Relaxed structures from a DFT study of interstitial H in amorphous In-Ga-Zn oxide (In:Ga:Zn = 2:3:1)

They can include metastable forms and reference structures, such as a clean host or a free molecule. Learned potentials proposed many of the starting structures, and made any amorphous part.

A periodic cell (Ga36HIn24O102Zn12, charge +1), relaxed in HSE06:
175
Lattice="13.1329 0 0 0 13.1329 0 0 0 13.1329" pbc="T T T"
O 3.885 2.003 0.3
O 9.532 3.723 0.266
Ga 5.02 9.319 0.332
Ga 9.962 1.881 0.425
O 12.52 9.079 0.494
Ga 3.935 12.338 0.532
O 0.459 0.069 0.64
In 7.421 3.649 0.56
In 7.549 7.157 0.565
O 10.272 11.534 0.689
Ga 7.087 0 0.845
O 11.746 5.391 0.847
Ga 12.8 1.67 0.866
O 3.679 5.161 0.994
In 8.268 10.291 1.002
O 8.223 1.467 1.164
Zn 2.735 6.822 1.155
In 12.619 7.243 1.259
O 6.557 8.881 1.296
O 4.789 10.94 1.33
O 0.757 3.049 1.398
O 1.958 10.691 1.403
O 11.152 1 1.647
Ga 10.039 4.864 1.709
O 3.825 8.417 1.651
O 9.188 6.571 1.805
O 5.84 3.194 1.894
O 3.33 0.062 2.046
Ga 4.41 1.672 2.035
O 7.471 11.821 2.099
O 1.033 6.226 2.246
O 6.214 6.341 2.151
Ga 11.022 12.298 2.192
O 5.937 0.658 2.445
Zn 13.008 4.453 2.543
In 1.32 12.458 2.451
O 8.334 4.102 2.602
Ga 2.935 9.75 2.621
O 9.259 9.731 2.731
In 4.655 4.729 2.81
O 12.518 11.348 2.828
Zn 5.428 7.991 2.854
O 11.098 4.369 3.14
Zn 9.904 7.982 3.124
In 7.281 2.193 3.203
O 3.534 2.841 3.177
O 11.89 8.06 3.189
In 5.593 11.755 3.182
O 1.469 8.841 3.427
In 7.659 5.857 3.618
Ga 12.867 9.678 3.586
O 0.917 0.94 3.742
O 9.932 12.335 3.724
O 3.466 6.301 3.839
Ga 1.762 7.002 3.77
Ga 1.895 2.457 3.888
O 4.108 10.31 3.881
O 0.932 3.958 4.139
Ga 8.762 10.837 4.093
O 5.904 4.998 4.45
O 8.839 1.865 4.472
O 6.941 10.75 4.542
O 1.747 11.706 4.519
O 8.753 7.369 4.59
In 10.103 3.6 4.756
O 5.695 7.992 4.755
Ga 10.073 0.615 4.888
O 4.663 12.647 4.89
O 6.117 2.444 4.997
O 11.358 1.933 5.072
Zn 12.198 7.49 5.227
O 0.827 6.607 5.256
O 8.415 4.675 5.426
O 12.454 9.52 5.411
Ga 3.389 11.377 5.372
Ga 1.385 0.15 5.509
In 4.689 6.323 5.595
Ga 5.891 9.618 5.577
O 9.597 10.235 5.641
In 4.582 1.347 5.68
O 2.513 1.774 5.655
Ga 1.048 4.851 5.71
O 11.355 5.899 5.861
Ga 6.759 3.889 5.983
Zn 9.462 6.226 6.073
Zn 8.585 8.739 6.245
In 11.361 10.923 6.448
O 4.314 10.139 6.454
O 10.289 12.77 6.49
O 0.001 0.553 6.628
O 2.627 4.525 6.603
Ga 11.99 2.192 6.767
O 0.08 3.645 6.922
O 2.533 12.342 6.921
O 5.743 5.105 6.954
O 10.491 3.575 7.127
O 3.551 7.194 7.083
O 6.915 9.255 7.081
H 10.562 0.209 7.248
Zn 1.979 2.776 7.346
O 7.495 2.684 7.416
O 9.494 7.582 7.423
Ga 3.643 8.919 7.608
O 4.764 1.314 7.735
In 11.918 5.173 7.744
O 0.558 6.354 8.036
O 1.887 9.285 8.045
Zn 1.476 11.155 8.083
Ga 8.991 3.466 8.212
O 12.546 11.431 8.207
O 11.403 1.298 8.301
In 2.652 5.722 8.333
Ga 12.961 0.241 8.523
Ga 6.267 1.917 8.621
O 8.312 5.115 8.611
O 1.402 1.471 8.771
Ga 0.83 8.008 8.805
In 6.267 5.523 8.883
Ga 6.616 9.008 8.865
In 3.411 0.279 8.973
Ga 9.029 6.784 8.986
O 4.758 8.954 9.093
O 2.455 3.82 9.339
O 10.828 5.94 9.256
O 5.837 3.536 9.441
O 7.196 7.343 9.375
O 12.487 8.721 9.595
O 4.351 5.883 9.674
O 7.033 0.699 9.841
O 4.688 11.925 9.819
O 2.011 12.035 9.777
O 9.295 2.695 9.871
O 7.531 10.149 10.034
Ga 4.146 3.662 10.126
O 1.977 7.081 10.06
Zn 12.169 10.694 10.065
Ga 1.12 2.769 10.165
O 12.522 3.489 10.187
Ga 11.444 7.347 10.246
O 12.511 0.21 10.379
In 11.18 1.847 10.401
O 9.712 7.913 10.362
O 4.142 1.736 10.451
In 3.934 7.874 10.663
Ga 8.074 1.764 10.903
Ga 3.442 11.019 10.855
Ga 8.938 9.419 11.014
In 6.36 11.723 10.992
O 10.354 10.667 11.098
O 2.568 9.443 11.173
O 12.397 6.502 11.54
Ga 1.119 6.495 11.577
In 0.993 12.958 11.705
O 9.586 1.019 11.824
O 1.451 1.955 11.752
O 5.058 10.159 11.825
O 13.122 11.007 11.76
O 4.165 4.128 11.875
Ga 5.054 1.703 12.038
Zn 9.645 12.241 12.034
O 6.8 2.431 12.062
O 1.204 4.746 12.071
In 12.242 4.41 12.167
O 2.848 12.113 12.254
O 4.755 7.366 12.456
O 7.787 11.903 12.522
O 11.702 2.41 12.636
Ga 4.948 5.539 12.744
O 8.586 8.809 12.717
O 5.52 0.014 12.801
O 6.806 5.435 12.753
In 1.268 9.695 12.808
Zn 11.526 10.444 12.841
O 1.505 7.554 13.005
In 2.405 3.407 13.124

A periodic cell (Ga36HIn24O102Zn12, charge +1), relaxed in r2SCAN:
175
Lattice="13.1329 0 0 0 13.1329 0 0 0 13.1329" pbc="T T T"
O 3.838 1.968 0.271
O 9.492 3.722 0.252
Ga 9.937 1.875 0.428
Ga 5.052 9.327 0.35
O 12.571 9.13 0.548
Ga 3.894 12.285 0.529
O 0.414 0.068 0.589
In 7.388 3.589 0.554
In 7.504 7.127 0.561
O 10.26 11.537 0.746
O 11.756 5.402 0.772
Ga 7.056 13.09 0.808
Ga 12.775 1.676 0.852
O 3.671 5.107 0.966
O 8.174 1.462 1.135
Zn 2.817 6.817 1.129
In 8.301 10.261 1.067
In 12.684 7.241 1.21
O 6.569 8.87 1.347
O 4.868 10.961 1.313
O 0.785 3.005 1.415
O 2.061 10.716 1.355
Ga 10.088 4.909 1.599
O 3.864 8.418 1.639
O 11.129 1.026 1.675
O 9.161 6.534 1.81
O 5.788 3.164 1.882
O 3.268 0.051 2.012
Ga 4.328 1.637 2.015
O 7.53 11.849 2.112
O 1.071 6.163 2.21
O 6.217 6.306 2.169
Ga 11.032 12.312 2.236
O 5.865 0.604 2.375
In 1.295 12.439 2.393
Zn 13.048 4.456 2.501
Ga 2.968 9.756 2.62
O 8.355 4.001 2.697
In 4.643 4.708 2.807
O 9.316 9.667 2.779
O 12.55 11.329 2.772
Zn 5.418 7.971 2.886
O 11.13 4.348 3.027
In 7.159 2.1 3.187
Zn 9.982 7.912 3.154
O 11.943 8.018 3.163
In 5.687 11.696 3.202
O 3.51 2.76 3.264
O 1.497 8.814 3.33
Ga 12.893 9.647 3.518
O 0.819 0.88 3.724
In 7.668 5.857 3.653
Ga 1.795 6.984 3.718
O 3.529 6.332 3.787
O 10.064 12.245 3.841
Ga 1.796 2.41 3.887
O 4.203 10.231 3.863
O 0.864 3.936 4.152
Ga 8.899 10.727 4.207
In 9.868 3.425 4.322
O 8.756 1.64 4.356
O 1.863 11.63 4.417
O 5.911 4.937 4.459
O 8.887 7.27 4.633
O 7.055 10.702 4.574
O 5.816 7.922 4.768
O 4.713 12.627 4.866
Ga 10.024 0.538 5.014
O 6.107 2.39 5.027
O 11.196 1.989 5.2
O 0.92 6.666 5.248
Zn 12.314 7.608 5.342
O 8.457 4.569 5.421
O 12.586 9.565 5.363
Ga 3.475 11.322 5.35
Ga 1.324 13.118 5.444
In 4.472 1.356 5.6
In 4.714 6.295 5.599
Ga 6.044 9.54 5.615
O 2.367 1.677 5.658
Ga 0.918 4.896 5.705
O 9.796 10.143 5.711
O 11.573 5.972 5.944
Ga 6.768 3.85 5.991
Zn 9.643 6.027 6.028
Zn 8.816 8.645 6.357
O 4.437 10.104 6.44
In 11.582 11.127 6.359
O 12.926 12.957 6.428
O 2.555 4.532 6.553
O 10.081 12.739 6.614
Ga 11.675 2.531 6.866
O 2.567 12.262 6.89
O 0.011 3.692 6.963
O 5.811 5.113 6.971
O 3.581 7.185 7.074
O 7.084 9.2 7.102
H 10.408 0.222 7.312
Zn 1.909 2.796 7.275
O 7.508 2.672 7.436
O 10.423 3.816 7.375
O 9.518 7.301 7.463
Ga 3.685 8.919 7.59
O 4.741 1.301 7.667
In 11.935 5.314 7.908
O 1.932 9.292 8.039
O 0.592 6.423 8.063
Zn 1.428 11.138 8.069
O 11.418 1.319 8.21
Ga 8.905 3.502 8.343
In 2.652 5.717 8.313
O 12.532 11.343 8.331
Ga 12.884 0.161 8.399
O 1.283 1.407 8.597
Ga 6.238 1.873 8.59
In 3.396 0.213 8.854
In 6.228 5.526 8.941
Ga 0.886 8.058 8.884
Ga 6.664 9.008 8.871
O 8.249 5.058 8.982
Ga 9.017 6.732 9.112
O 4.804 8.953 9.068
O 2.411 3.754 9.259
O 5.772 3.486 9.392
O 10.832 5.91 9.502
O 7.194 7.355 9.453
O 4.323 5.879 9.688
O 12.523 8.738 9.66
O 6.981 0.645 9.832
O 4.67 11.872 9.76
O 1.988 12.041 9.753
O 9.272 2.582 9.897
Ga 1.059 2.691 10.043
O 7.535 10.179 10.045
O 12.491 3.489 10.107
Ga 4.087 3.564 10.074
O 2.024 7.076 10.082
Zn 12.126 10.689 10.119
O 12.478 0.207 10.309
Ga 11.448 7.419 10.344
O 9.72 8 10.347
O 4.078 1.657 10.406
In 11.165 1.814 10.405
In 3.989 7.914 10.677
Ga 3.398 11.019 10.797
Ga 8.03 1.683 10.922
In 6.326 11.716 10.982
O 2.524 9.44 11.093
Ga 8.913 9.455 11.061
O 10.355 10.669 11.174
Ga 1.168 6.518 11.6
O 12.443 6.601 11.63
In 0.973 12.958 11.648
O 1.413 1.949 11.662
O 4.127 4.064 11.82
O 5.032 10.075 11.8
O 13.11 11.028 11.781
O 9.562 0.986 11.862
Ga 4.998 1.65 11.998
O 6.742 2.392 12.038
O 1.185 4.756 12.049
In 12.215 4.448 12.06
Zn 9.635 12.226 12.085
O 2.829 12.087 12.226
O 4.763 7.304 12.471
O 7.769 11.866 12.528
O 11.683 2.431 12.619
O 6.789 5.376 12.743
Ga 4.929 5.468 12.687
O 8.578 8.784 12.746
O 5.482 13.098 12.745
In 1.299 9.719 12.789
Zn 11.552 10.482 12.909
O 1.555 7.578 13.031
In 2.371 3.389 13.071

A periodic cell (Ga36HIn24O102Zn12, charge +1), relaxed in HSE06:
175
Lattice="13.1329 0 0 0 13.1329 0 0 0 13.1329" pbc="T T T"
O 3.779 1.871 0.279
O 9.466 3.717 0.259
Ga 9.904 1.876 0.419
O 12.506 9.073 0.489
Ga 5.095 9.558 0.486
Ga 3.89 12.52 0.507
O 0.376 0.092 0.622
In 7.388 3.591 0.555
In 7.479 7.15 0.602
O 11.716 5.481 0.653
O 10.235 11.537 0.755
Ga 7.013 13.102 0.787
Ga 12.722 1.694 0.85
O 3.667 5.05 0.931
Zn 3.073 6.907 0.876
O 8.141 1.462 1.117
In 8.319 10.284 1.094
In 12.724 7.231 1.238
O 4.869 11.176 1.299
O 0.73 3.027 1.366
O 6.577 8.928 1.394
O 2.004 10.715 1.394
Ga 10.125 4.951 1.507
O 3.909 8.526 1.621
O 11.09 1.029 1.668
O 5.75 3.181 1.847
O 9.14 6.518 1.806
Ga 4.313 1.69 2.042
O 3.227 0.108 2.065
O 7.506 11.873 2.096
O 0.998 6.101 2.242
O 6.22 6.357 2.19
Ga 11.014 12.316 2.24
O 5.838 0.632 2.379
In 1.283 12.459 2.406
Zn 13.061 4.428 2.547
O 8.287 3.971 2.691
Ga 2.918 9.772 2.655
In 4.636 4.74 2.786
O 9.304 9.677 2.805
O 12.537 11.333 2.763
O 11.112 4.331 2.942
Zn 5.412 8.006 2.927
In 7.133 2.112 3.168
Zn 9.974 7.913 3.155
O 11.936 8.041 3.163
In 5.697 11.734 3.22
O 3.493 2.814 3.265
O 1.48 8.785 3.319
Ga 12.885 9.659 3.527
In 7.675 5.834 3.642
Ga 1.806 6.944 3.662
O 0.846 0.871 3.772
O 3.558 6.36 3.766
O 4.215 10.245 3.832
O 10.062 12.246 3.854
Ga 1.833 2.392 3.956
In 9.849 3.395 4.22
O 0.849 3.882 4.193
Ga 8.905 10.731 4.238
O 8.746 1.617 4.297
O 5.911 4.939 4.436
O 1.878 11.608 4.419
O 8.885 7.242 4.621
O 7.059 10.718 4.591
O 5.813 7.941 4.804
O 4.729 12.611 4.884
Ga 10.001 0.548 5.019
O 6.103 2.392 5.015
O 11.15 2.014 5.202
O 0.957 6.654 5.226
Zn 12.368 7.619 5.329
Ga 3.488 11.307 5.35
O 8.496 4.536 5.379
O 12.588 9.592 5.366
Ga 1.344 13.091 5.461
In 4.512 1.326 5.628
In 4.745 6.288 5.596
Ga 6.057 9.555 5.64
O 2.419 1.657 5.688
Ga 0.942 4.895 5.702
O 9.798 10.152 5.741
Ga 6.813 3.831 5.969
Zn 9.661 6.013 6.019
O 11.594 6.02 5.977
Zn 8.822 8.645 6.381
O 4.425 10.074 6.436
In 11.584 11.136 6.373
O 12.94 12.921 6.43
O 2.562 4.535 6.549
O 10.09 12.757 6.616
Ga 11.658 2.567 6.857
O 5.894 5.115 6.939
O 2.578 12.249 6.888
O 0.008 3.712 6.957
O 3.627 7.153 7.091
O 7.092 9.225 7.127
H 10.422 0.245 7.306
Zn 1.896 2.806 7.284
O 7.563 2.638 7.401
O 10.441 3.851 7.405
O 9.451 7.266 7.465
Ga 3.694 8.885 7.599
O 4.82 1.193 7.658
In 11.972 5.336 7.909
Zn 1.42 11.135 8.05
O 1.961 9.295 8.073
O 11.423 1.335 8.187
O 0.636 6.424 8.155
Ga 8.923 3.488 8.346
In 2.667 5.701 8.316
O 12.525 11.35 8.341
Ga 12.869 0.167 8.398
O 1.264 1.383 8.581
Ga 6.311 1.798 8.559
In 3.399 0.232 8.852
In 6.255 5.447 8.925
Ga 6.676 8.955 8.881
O 8.269 5.019 9.038
Ga 0.941 8.065 8.955
Ga 9.024 6.701 9.13
O 4.817 8.881 9.075
O 2.387 3.7 9.215
O 5.857 3.379 9.374
O 10.846 5.935 9.468
O 7.182 7.297 9.453
O 4.317 5.54 9.624
O 12.548 8.744 9.676
O 1.943 12.098 9.735
O 7.024 0.579 9.831
O 4.62 11.841 9.811
O 9.273 2.532 9.877
Ga 1.068 2.659 10.029
Ga 4.123 3.588 9.972
O 12.509 3.471 10.122
O 2.169 7.149 10.116
O 7.503 10.133 10.077
Zn 12.116 10.686 10.13
O 12.447 0.222 10.308
O 4.058 1.65 10.349
Ga 11.471 7.414 10.339
In 11.163 1.834 10.406
O 9.726 7.972 10.38
In 4.009 8.192 10.832
Ga 3.243 11.158 10.805
Ga 8.027 1.667 10.921
In 6.307 11.716 10.966
Ga 8.896 9.422 11.083
O 2.452 9.562 11.157
O 10.321 10.654 11.182
O 12.555 6.551 11.509
Ga 1.265 6.532 11.596
O 1.382 1.947 11.667
In 0.893 12.991 11.689
O 4.254 3.817 11.814
O 5.05 9.94 11.845
O 13.073 11.055 11.812
O 9.552 0.976 11.869
Ga 4.97 1.793 11.958
O 6.767 2.417 12.024
In 12.316 4.446 12.045
O 1.286 4.762 12.028
Zn 9.588 12.216 12.083
O 2.775 12.176 12.269
O 4.487 7.066 12.424
O 7.722 11.846 12.524
O 11.658 2.456 12.609
Ga 4.932 5.31 12.618
O 5.484 0.048 12.685
O 6.775 5.396 12.775
O 8.544 8.788 12.778
In 1.229 9.739 12.851
Zn 11.499 10.459 12.904
In 2.353 3.342 13.088
O 1.543 7.593 13.067

A periodic cell (Ga36HIn24O102Zn12, charge +1), relaxed in r2SCAN:
175
Lattice="13.1329 0 0 0 13.1329 0 0 0 13.1329" pbc="T T T"
O 3.883 1.993 0.301
O 9.595 3.745 0.275
Ga 9.986 1.892 0.439
O 12.512 9.074 0.429
Ga 5.038 9.331 0.354
In 7.532 7.171 0.537
Ga 3.95 12.324 0.538
O 0.469 0.038 0.616
In 7.454 3.672 0.559
O 10.284 11.582 0.685
Ga 7.1 0.022 0.862
Ga 12.825 1.642 0.86
O 11.827 5.302 0.873
O 3.648 5.144 0.986
In 8.288 10.326 1.024
O 8.24 1.503 1.184
Zn 2.751 6.836 1.169
In 12.627 7.233 1.16
O 6.573 8.893 1.349
O 4.878 10.969 1.32
O 0.819 2.986 1.434
O 2.025 10.651 1.393
O 9.281 6.659 1.619
O 11.179 1.029 1.672
Ga 10.052 4.939 1.724
O 3.843 8.411 1.67
O 5.846 3.21 1.895
O 3.33 0.053 2.046
Ga 4.414 1.657 2.033
O 6.181 6.339 2.142
O 7.53 11.867 2.144
O 1.034 6.233 2.218
Ga 11.055 12.301 2.207
O 5.95 0.664 2.445
In 1.319 12.396 2.423
Zn 13.063 4.47 2.451
O 8.373 4.193 2.563
Ga 2.921 9.708 2.676
O 9.367 9.823 2.737
O 12.534 11.288 2.746
In 4.612 4.718 2.808
Zn 5.45 8.015 2.889
Zn 9.864 8.02 3.007
In 7.289 2.233 3.202
O 3.532 2.785 3.22
O 11.882 8.022 3.166
In 5.645 11.731 3.202
O 11.14 4.78 3.281
O 1.457 8.814 3.478
In 7.597 5.858 3.65
O 0.835 0.866 3.71
Ga 12.846 9.666 3.713
O 9.979 12.415 3.746
Ga 1.829 2.376 3.792
Ga 1.699 6.982 3.8
O 3.402 6.28 3.867
O 4.17 10.251 3.877
O 0.88 3.878 4.083
Ga 8.831 10.871 4.136
O 8.889 2.065 4.442
Zn 11.872 6.514 4.42
O 5.849 4.952 4.456
O 8.822 7.308 4.454
O 1.867 11.698 4.457
O 7.005 10.695 4.557
Ga 10.074 0.771 4.823
O 5.744 7.92 4.795
In 10.164 3.794 4.923
O 4.731 12.619 4.918
O 11.41 2.047 5.038
O 6.135 2.403 5.01
O 0.587 6.43 5.13
Ga 3.456 11.339 5.377
Ga 1.363 0.066 5.479
O 8.331 4.731 5.501
O 12.697 10.006 5.471
In 4.525 1.36 5.62
O 2.433 1.719 5.631
In 4.64 6.272 5.611
Ga 5.989 9.548 5.614
Ga 1.048 4.741 5.67
O 9.737 10.394 5.679
O 11.085 5.621 5.888
Ga 6.73 3.859 6.011
Zn 9.271 6.398 6.108
In 11.533 11.364 6.342
O 13.006 0.315 6.549
O 4.378 10.095 6.458
O 10.119 12.974 6.473
O 2.64 4.503 6.553
Zn 8.827 9.158 6.679
Ga 11.984 2.131 6.771
O 0.086 3.579 6.92
O 2.542 12.297 6.917
O 5.672 5.048 6.987
O 3.484 7.183 7.066
O 10.481 3.468 7.232
O 6.982 9.324 7.169
H 10.359 0.389 7.259
Zn 2.016 2.743 7.329
O 7.471 2.656 7.438
O 9.474 7.639 7.51
Ga 3.631 8.907 7.602
O 4.718 1.352 7.705
In 11.892 5.096 7.789
O 0.519 6.305 7.999
O 1.875 9.266 8.038
Zn 1.443 11.126 8.066
Ga 8.947 3.453 8.243
O 11.436 1.263 8.323
In 2.619 5.695 8.319
O 12.566 11.45 8.302
Ga 12.964 0.192 8.574
Ga 6.227 1.899 8.633
O 8.299 5.129 8.596
O 1.36 1.431 8.716
Ga 0.786 7.981 8.738
In 3.41 0.235 8.925
In 6.249 5.519 8.899
Ga 6.592 9.014 8.934
Ga 9.013 6.777 9.055
O 4.739 8.922 9.096
O 2.45 3.767 9.284
O 10.812 5.934 9.295
O 7.175 7.339 9.439
O 5.853 3.523 9.476
O 12.491 8.705 9.607
O 4.318 5.849 9.677
O 4.701 11.892 9.786
O 2.011 12.019 9.773
O 7.01 0.681 9.861
O 9.272 2.707 9.907
O 1.944 7.058 10.023
O 7.539 10.174 10.049
Ga 1.096 2.743 10.125
O 12.508 3.508 10.124
Ga 4.137 3.645 10.11
Zn 12.17 10.663 10.081
Ga 11.438 7.355 10.273
O 12.511 0.236 10.433
O 4.147 1.713 10.429
In 11.165 1.845 10.41
O 9.704 7.915 10.414
In 3.91 7.84 10.672
Ga 3.458 10.994 10.836
Ga 8.054 1.758 10.922
Ga 8.947 9.45 11.033
In 6.361 11.757 11.013
O 2.564 9.425 11.14
O 10.366 10.688 11.1
Ga 1.113 6.484 11.557
O 12.377 6.52 11.597
O 1.467 1.956 11.717
In 1.023 12.947 11.69
O 9.579 1.031 11.845
O 5.07 10.139 11.823
O 0.004 11.007 11.756
O 4.157 4.112 11.864
Ga 5.049 1.704 12.03
O 1.187 4.728 12.034
Zn 9.662 12.258 12.027
O 6.793 2.437 12.081
In 12.21 4.4 12.123
O 2.872 12.083 12.251
O 4.761 7.352 12.472
O 7.804 11.93 12.548
O 11.735 2.39 12.622
O 6.805 5.43 12.72
Ga 4.945 5.521 12.746
O 8.555 8.854 12.721
O 5.529 0.017 12.79
In 1.289 9.689 12.794
Zn 11.558 10.51 12.869
O 1.526 7.537 12.987
In 2.407 3.404 13.097

A periodic cell (Ga36HIn24O102Zn12, charge +1), relaxed in r2SCAN:
175
Lattice="13.1329 0 0 0 13.1329 0 0 0 13.1329" pbc="T T T"
O 3.848 1.992 0.306
O 9.562 3.752 0.277
Ga 9.949 1.909 0.433
Ga 5.055 9.312 0.382
Ga 3.928 12.331 0.548
O 0.476 0.074 0.633
In 7.425 3.688 0.555
In 7.513 7.165 0.56
O 10.271 11.542 0.651
Ga 7.084 0.023 0.842
Ga 12.807 1.677 0.815
O 12.588 9.201 0.841
O 11.78 5.297 0.859
O 3.612 5.168 0.991
In 8.288 10.32 1.016
In 12.578 7.203 1.095
O 8.215 1.505 1.184
Zn 2.697 6.846 1.177
O 4.83 10.953 1.331
O 0.773 3.024 1.403
O 6.569 8.885 1.39
O 2.041 10.721 1.412
O 11.163 1.048 1.634
O 9.287 6.678 1.586
Ga 10.013 4.942 1.739
O 3.81 8.418 1.661
O 5.813 3.214 1.885
Ga 4.399 1.665 2.041
O 3.315 0.061 2.054
O 7.488 11.85 2.104
Ga 11.016 12.337 2.133
O 0.987 6.247 2.196
O 6.149 6.332 2.155
O 5.934 0.663 2.437
In 1.312 12.446 2.447
O 8.322 4.242 2.534
Zn 13.041 4.471 2.474
Ga 2.919 9.732 2.673
O 9.377 9.815 2.742
O 12.511 11.371 2.666
In 4.574 4.722 2.808
Zn 5.384 7.976 2.924
Zn 9.794 7.99 3.008
In 7.264 2.246 3.188
O 3.525 2.798 3.225
O 11.8 7.97 3.179
In 5.647 11.722 3.202
O 11.125 4.804 3.287
Ga 12.738 9.615 3.309
O 1.398 8.843 3.392
O 9.9 12.425 3.625
In 7.544 5.851 3.7
O 0.898 0.879 3.767
O 3.379 6.351 3.834
Ga 1.653 7.009 3.768
Ga 1.845 2.422 3.876
O 4.156 10.245 3.894
O 0.951 3.966 4.068
Ga 8.859 10.877 4.142
O 8.913 2.116 4.348
O 5.793 4.929 4.467
Zn 11.834 6.476 4.466
O 8.794 7.295 4.482
O 1.812 11.639 4.53
O 7.028 10.678 4.556
Ga 10.085 0.796 4.666
O 5.718 7.878 4.824
O 11.478 2.063 4.943
O 4.699 12.63 4.887
O 6.142 2.383 5.016
In 10.217 3.774 4.969
O 0.562 6.502 5.125
H 0.485 10.677 5.111
O 12.726 10.244 5.181
Ga 3.476 11.333 5.402
Ga 1.398 0.093 5.524
O 8.321 4.707 5.499
In 4.551 6.208 5.633
Ga 6.025 9.507 5.614
In 4.547 1.347 5.673
O 2.458 1.741 5.673
Ga 1.026 4.815 5.694
O 9.812 10.466 5.7
Ga 6.727 3.839 6.023
O 11.076 5.563 5.955
Zn 9.273 6.366 6.128
O 10.332 0.142 6.373
In 11.521 11.564 6.394
O 2.699 4.594 6.494
O 4.427 10.1 6.469
O 13.037 0.16 6.58
Zn 8.896 9.2 6.689
Ga 11.579 1.635 6.754
O 0.138 3.653 6.872
O 2.579 12.281 6.927
O 5.669 5.026 6.994
O 3.518 7.213 7.116
O 10.441 3.292 7.22
O 7.036 9.341 7.164
Zn 1.902 2.808 7.296
O 7.428 2.629 7.456
O 9.482 7.648 7.5
Ga 3.664 8.938 7.628
O 4.727 1.29 7.743
In 11.924 4.896 7.855
O 0.521 6.302 8.008
O 1.886 9.279 8.024
Zn 1.422 11.118 8.043
Ga 8.925 3.393 8.241
In 2.612 5.708 8.309
O 12.529 11.398 8.315
O 11.749 1.333 8.517
O 8.321 5.102 8.564
O 1.428 1.525 8.734
Ga 6.202 1.886 8.666
Ga 0.791 7.977 8.714
Ga 0.002 0.123 8.787
In 6.272 5.5 8.888
Ga 6.627 9.004 8.919
In 3.338 0.283 8.978
Ga 9.032 6.752 9.03
O 4.769 8.961 9.13
O 2.457 3.843 9.322
O 10.832 5.903 9.267
O 7.191 7.324 9.422
O 5.86 3.519 9.507
O 12.501 8.695 9.592
O 4.344 5.855 9.677
O 1.686 12.249 9.658
O 4.615 11.91 9.824
O 6.996 0.655 9.893
O 9.266 2.675 9.914
O 1.955 7.086 10.028
O 7.561 10.182 10.031
Ga 1.095 2.81 10.122
O 12.501 3.578 10.133
Ga 4.14 3.678 10.127
Zn 12.151 10.651 10.096
Ga 11.444 7.339 10.221
O 4.139 1.739 10.446
O 9.707 7.887 10.401
In 11.183 1.837 10.46
O 12.401 0.123 10.608
In 3.937 7.788 10.648
Ga 8.054 1.746 10.945
In 6.413 11.821 10.949
Ga 8.945 9.421 11.031
Ga 3.644 10.892 10.989
O 10.386 10.625 11.143
O 2.625 9.414 11.191
Ga 1.098 6.517 11.54
O 12.354 6.598 11.635
O 1.42 1.978 11.713
In 0.995 12.926 11.731
O 0.01 10.901 11.799
O 9.564 1.02 11.867
O 4.143 4.133 11.885
O 5.185 10.159 11.861
Ga 5.03 1.714 12.049
O 1.17 4.773 12.045
Zn 9.692 12.24 12.002
O 6.779 2.432 12.087
In 12.192 4.434 12.115
O 2.867 12.062 12.226
O 4.757 7.38 12.484
O 7.812 11.957 12.52
O 11.704 2.426 12.602
O 6.78 5.444 12.72
O 8.524 8.842 12.717
O 5.502 0.014 12.787
Ga 4.925 5.541 12.774
In 1.329 9.698 12.858
Zn 11.585 10.438 12.918
O 1.459 7.569 12.992
In 2.38 3.417 13.095
